Relaxed structures: Fm-3m K2SiF6(110) on F-43m SiC(110)

1 cell of K2SiF6(110) on 3 of SiC(110), with [1-10] along [1-1-2]; the film is strained by −4.7% and −4.7% in the plane and +4.9% along its normal. The learned potential PET-MAD placed the film on the substrate, for up to three pairs of terminations. DFT then relaxed up to 6 Å on each side of the interface, with the rest of the substrate held and the rest of the film rigid, and the same atoms of each slab alone.

The interface (36 C, 42 F, 14 K and 43 Si atoms), relaxed in r2SCAN+rVV10:
135
Lattice="3.0762 4.3503 0 -6.1523 4.3503 0 0 0 53.76" pbc="T T F"
C -0.002 1.129 7.315
C -3.079 5.479 7.315
C -0.002 5.479 7.315
Si -1.542 1.952 7.552
Si -4.618 6.303 7.552
Si -1.542 6.303 7.552
Si -0.001 0.003 8.784
C -4.616 3.291 8.822
C -1.54 3.291 8.822
C 1.536 3.291 8.822
Si -3.077 4.353 8.784
Si -0.001 4.353 8.784
C -0.002 1.084 10.366
Si -1.539 2.173 10.392
Si 1.537 2.173 10.392
C -3.078 5.435 10.366
C -0.002 5.435 10.366
Si -1.539 6.523 10.392
Si -0.001 0.002 11.907
C -4.616 3.267 11.911
C -1.54 3.267 11.911
C 1.536 3.267 11.911
Si -3.077 4.353 11.907
Si -0.001 4.353 11.907
C 0 1.088 13.445
Si -1.538 2.175 13.445
Si 1.538 2.175 13.445
C -3.076 5.438 13.445
C 0 5.438 13.445
Si -1.538 6.525 13.445
Si 0 0 14.983
C -4.614 3.263 14.983
C -1.538 3.263 14.983
C 1.538 3.263 14.983
Si -3.076 4.35 14.983
Si 0 4.35 14.983
C 0 1.088 16.522
Si -1.538 2.175 16.522
Si 1.538 2.175 16.522
C -3.076 5.438 16.522
C 0 5.438 16.522
Si -1.538 6.525 16.522
Si 0 0 18.06
C -4.614 3.263 18.06
C -1.538 3.263 18.06
C 1.538 3.263 18.06
Si -3.076 4.35 18.06
Si 0 4.35 18.06
C 0.002 1.089 19.6
Si -1.535 2.181 19.604
Si 1.536 2.181 19.603
C -3.076 5.445 19.594
C 0.003 5.442 19.606
Si -1.533 6.528 19.603
C -1.528 3.259 21.137
C 1.533 3.257 21.141
Si -3.068 4.342 21.11
C -1.532 7.603 21.148
Si -3.077 8.69 21.124
Si 0.003 4.358 21.152
C -0.006 1.106 22.695
Si -1.536 2.194 22.73
Si 1.53 2.18 22.717
C -3.081 5.476 22.664
C 0.019 5.461 22.726
Si -1.525 6.516 22.733
Si -3.073 4.141 23.913
Si -3.09 8.464 23.96
Si 0.029 4.239 24.148
C 1.537 3.248 24.223
C -4.612 3.294 24.232
C -1.528 3.349 24.159
F 0.088 5.024 25.751
F -1.345 2.312 26.636
K 1.137 2.026 26.985
F 2.197 4.426 27.073
K -2.305 4.55 27.239
Si 0.947 5.471 27.425
F -0.406 6.438 27.638
F 0.11 4.198 28.113
F -1.486 1.595 28.891
F -4.466 4.471 29.115
F -3.082 6.412 29.136
F -2.327 4.401 30.18
Si -3.702 5.37 30.321
K -0.528 6.385 30.364
F 1.087 1.989 30.498
K 2.438 4.269 30.528
F -4.306 4.334 31.529
F -2.931 6.27 31.547
F -1.461 1.992 32.141
F 0.229 4.405 32.14
K -2.226 4.332 33.349
F -0.456 6.338 33.349
K 0.991 2.067 33.354
F 2.296 4.413 33.352
Si 0.92 5.376 33.351
F -1.462 1.993 34.563
F 0.225 4.408 34.561
F -4.385 4.405 35.071
F -2.999 6.342 35.072
F 1.082 1.987 36.28
K 2.388 4.332 36.28
F -2.318 4.413 36.283
Si -3.694 5.376 36.282
K -0.548 6.417 36.285
F -4.389 4.408 37.492
F -3 6.343 37.494
F -1.461 1.992 38.003
F 0.229 4.405 38.002
K 0.991 2.067 39.216
K -2.226 4.332 39.211
F 2.296 4.413 39.214
Si 0.92 5.376 39.213
F -0.456 6.338 39.211
F -1.462 1.993 40.425
F 0.225 4.408 40.423
F -4.383 4.397 41.011
F -3.004 6.347 41.014
F 1.079 1.999 42.212
F -2.32 4.398 42.22
K 2.355 4.357 42.199
Si -3.697 5.373 42.208
K -0.518 6.387 42.204
F -4.385 4.405 43.423
F -3.014 6.341 43.425
F -1.476 1.984 43.967
F 0.238 4.405 43.968
K 0.945 2.089 45.123
K -2.191 4.307 45.112
F 2.305 4.389 45.172
Si 0.914 5.373 45.217
F -0.475 6.357 45.158
F -1.462 2.02 46.353
F 0.207 4.382 46.354

The strained slab of Fm-3m K2SiF6(110) alone (42 F, 14 K and 7 Si atoms), relaxed in r2SCAN+rVV10:
63
Lattice="3.0762 4.3503 0 -6.1523 4.3503 0 0 0 33.6" pbc="T T F"
F -1.41 2.092 6.76
F 0.259 4.453 6.76
F 2.352 4.464 7.948
Si 0.965 5.445 7.894
K 0.986 2.168 7.972
K -2.131 4.372 7.978
F -0.422 6.426 7.958
F -1.424 2.061 9.145
F 0.284 4.476 9.145
F -4.337 4.475 9.671
F -2.962 6.417 9.67
F 1.127 2.071 10.881
K 2.405 4.429 10.878
F -2.27 4.471 10.876
Si -3.648 5.446 10.883
K -0.47 6.461 10.877
F -4.335 4.471 12.082
F -2.956 6.42 12.081
F -1.411 2.064 12.658
F 0.279 4.477 12.658
K 1.041 2.139 13.872
K -2.176 4.404 13.867
F 2.346 4.485 13.87
Si 0.97 5.448 13.868
F -0.406 6.41 13.867
F -1.412 2.065 15.081
F 0.275 4.48 15.079
F -4.335 4.477 15.589
F -2.949 6.415 15.589
F 1.132 2.06 16.798
K 2.438 4.404 16.798
F -2.268 4.485 16.801
Si -3.644 5.448 16.799
K -0.498 6.49 16.803
F -4.339 4.48 18.01
F -2.95 6.416 18.012
F -1.411 2.064 18.52
F 0.279 4.477 18.52
K 1.041 2.139 19.734
K -2.176 4.404 19.729
F 2.346 4.485 19.732
Si 0.97 5.448 19.73
F -0.406 6.41 19.729
F -1.412 2.065 20.942
F 0.275 4.48 20.941
F -4.333 4.47 21.529
F -2.954 6.419 21.532
F 1.129 2.071 22.73
K 2.405 4.43 22.717
F -2.27 4.471 22.738
Si -3.647 5.446 22.726
K -0.468 6.459 22.721
F -4.335 4.478 23.941
F -2.964 6.414 23.942
F -1.426 2.056 24.485
F 0.288 4.478 24.486
K 0.995 2.162 25.641
K -2.141 4.379 25.63
F 2.355 4.462 25.69
Si 0.964 5.445 25.735
F -0.425 6.429 25.675
F -1.412 2.092 26.871
F 0.257 4.455 26.872
